Relaxed crystal structures

Sc8Te7 (I4/mmm), relaxed in r2SCAN+rVV10:
{"group": "I4/mmm", "cell": {"a": 8.191, "c": 11.553}, "sites": [["Sc", "4d", 0, 0.5, 0.25], ["Sc", "4e", 0, 0, 0.2759], ["Sc", "8h", 0.2909, 0.2909, 0], ["Te", "2a", 0, 0, 0], ["Te", "4c", 0, 0.5, 0], ["Te", "8f", 0.25, 0.25, 0.25]]}

ScTe (P42/mcm), relaxed in r2SCAN+rVV10:
{"group": "P4_2/mcm", "cell": {"a": 5.913, "c": 5.769}, "sites": [["Sc", "4i", 0.2046, 0.2046, 0], ["Te", "4j", 0.2779, 0.2779, 0.5]]}

ScTe (P4/nmm), no spin, relaxed in r2SCAN+rVV10:
{"group": "P4/nmm", "origin": 2, "cell": {"a": 4.01, "c": 6.256}, "sites": [["Sc", "2c", 0.25, 0.25, 0.1772], ["Te", "2c", 0.25, 0.25, 0.7124]]}

ScTe (P-3m1), relaxed in r2SCAN+rVV10:
{"group": "P-3m1", "cell": {"a": 4.118, "c": 17.14}, "sites": [["Sc", "1a", 0, 0, 0], ["Sc", "2c", 0, 0, 0.2039], ["Sc", "2d", "1/3", "2/3", 0.3978], ["Te", "2d", "1/3", "2/3", 0.1013], ["Te", "2d", "1/3", "2/3", 0.699], ["Te", "1b", 0, 0, 0.5]]}

ScTe (P63/mmc), relaxed in r2SCAN+rVV10:
{"group": "P6_3/mmc", "cell": {"a": 4.126, "c": 27.273}, "sites": [["Sc", "4e", 0, 0, 0.1848], ["Sc", "4f", "1/3", "2/3", 0.065], ["Te", "2a", 0, 0, 0], ["Te", "2c", "1/3", "2/3", 0.25], ["Te", "4f", "1/3", "2/3", 0.6246]]}

ScTe (P4/nmm), relaxed in PBEsol:
{"group": "P4/nmm", "origin": 2, "cell": {"a": 3.981, "c": 6.098}, "sites": [["Sc", "2c", 0.25, 0.25, 0.18], ["Te", "2c", 0.25, 0.25, 0.7062]]}
